Relaxed crystal structures

LiBeF3 (C2), relaxed in r2SCAN:
{"group": "C2", "cell": {"a": 9.389, "b": 4.516, "c": 5.445, "beta": 94.77}, "sites": [["Li", "4c", 0.1309, 0, 0.3883], ["Be", "4c", 0.2106, -0.0059, 0.8424], ["F", "4c", 0.0577, 0.9873, 0.7339], ["F", "4c", 0.2015, 0.6172, 0.3566], ["F", "4c", 0.2298, 0.1695, 0.0935]]}

LiBe2B (Fm-3m), relaxed in PBE:
{"group": "Fm-3m", "cell": {"a": 4.907}, "sites": [["B", "4a", 0, 0, 0], ["Be", "8c", 0.25, 0.25, 0.25], ["Li", "4b", 0.5, 0.5, 0.5]]}

LiBeB (P21/m), relaxed in PBE:
{"group": "P2_1/m", "cell": {"a": 3.708, "b": 2.997, "c": 5.702, "beta": 98.85}, "sites": [["B", "2e", 0.8822, 0.25, -0.0265], ["Be", "2e", 0.3514, 0.25, 0.8879], ["Li", "2e", 0.2256, 0.25, 0.3389]]}

LiBe2 (Fd-3m), relaxed in r2SCAN:
{"group": "Fd-3m", "origin": 2, "cell": {"a": 6.26}, "sites": [["Li", "8a", 0.125, 0.125, 0.125], ["Be", "16d", 0.5, 0.5, 0.5]]}

LiCoBe4 (F-43m), relaxed in r2SCAN:
{"group": "F-43m", "cell": {"a": 5.988}, "sites": [["Co", "4a", 0, 0, 0], ["Li", "4c", 0.25, 0.25, 0.25], ["Be", "16e", 0.6261, 0.6261, 0.6261]]}

LiCoBe4 (F-43m), no spin, relaxed in r2SCAN:
{"group": "F-43m", "cell": {"a": 5.944}, "sites": [["Co", "4a", 0, 0, 0], ["Li", "4c", 0.25, 0.25, 0.25], ["Be", "16e", 0.6263, 0.6263, 0.6263]]}

LiCuBe4 (P63mc), relaxed in r2SCAN:
{"group": "P6_3mc", "cell": {"a": 4.279, "c": 6.928}, "sites": [["Cu", "2b", "1/3", "2/3", 0.0625], ["Li", "2b", "1/3", "2/3", 0.441], ["Be", "2a", 0, 0, 0.0066], ["Be", "6c", 0.8325, 0.1675, 0.2524]]}

LiBe5 (F-43m), relaxed in r2SCAN:
{"group": "F-43m", "cell": {"a": 5.988}, "sites": [["Be", "4a", 0, 0, 0], ["Li", "4c", 0.25, 0.25, 0.25], ["Be", "16e", 0.626, 0.626, 0.626]]}

LiCuBe5 (P-6m2), relaxed in r2SCAN:
{"group": "P-6m2", "cell": {"a": 4.153, "c": 4.224}, "sites": [["Li", "1d", "1/3", "2/3", 0.5], ["Cu", "1f", "2/3", "1/3", 0.5], ["Be", "2g", 0, 0, 0.2475], ["Be", "3j", 0.5019, 0.4981, 0]]}

LiBe4Zn (F-43m), relaxed in r2SCAN:
{"group": "F-43m", "cell": {"a": 6.139}, "sites": [["Zn", "4a", 0, 0, 0], ["Li", "4c", 0.25, 0.25, 0.25], ["Be", "16e", 0.6256, 0.6256, 0.6256]]}

LiBe6 (P-6m2), relaxed in r2SCAN:
{"group": "P-6m2", "cell": {"a": 4.119, "c": 4.17}, "sites": [["Li", "1d", "1/3", "2/3", 0.5], ["Be", "1f", "2/3", "1/3", 0.5], ["Be", "2g", 0, 0, 0.2458], ["Be", "3j", 0.5013, 0.4987, 0]]}

LiNiBe5 (P-6m2), relaxed in r2SCAN:
{"group": "P-6m2", "cell": {"a": 4.106, "c": 4.176}, "sites": [["Li", "1d", "1/3", "2/3", 0.5], ["Ni", "1f", "2/3", "1/3", 0.5], ["Be", "2g", 0, 0, 0.2505], ["Be", "3j", 0.5037, 0.4963, 0]]}

LiAgBe4 (F-43m), relaxed in r2SCAN:
{"group": "F-43m", "cell": {"a": 6.228}, "sites": [["Ag", "4a", 0, 0, 0], ["Li", "4c", 0.25, 0.25, 0.25], ["Be", "16e", 0.6256, 0.6256, 0.6256]]}
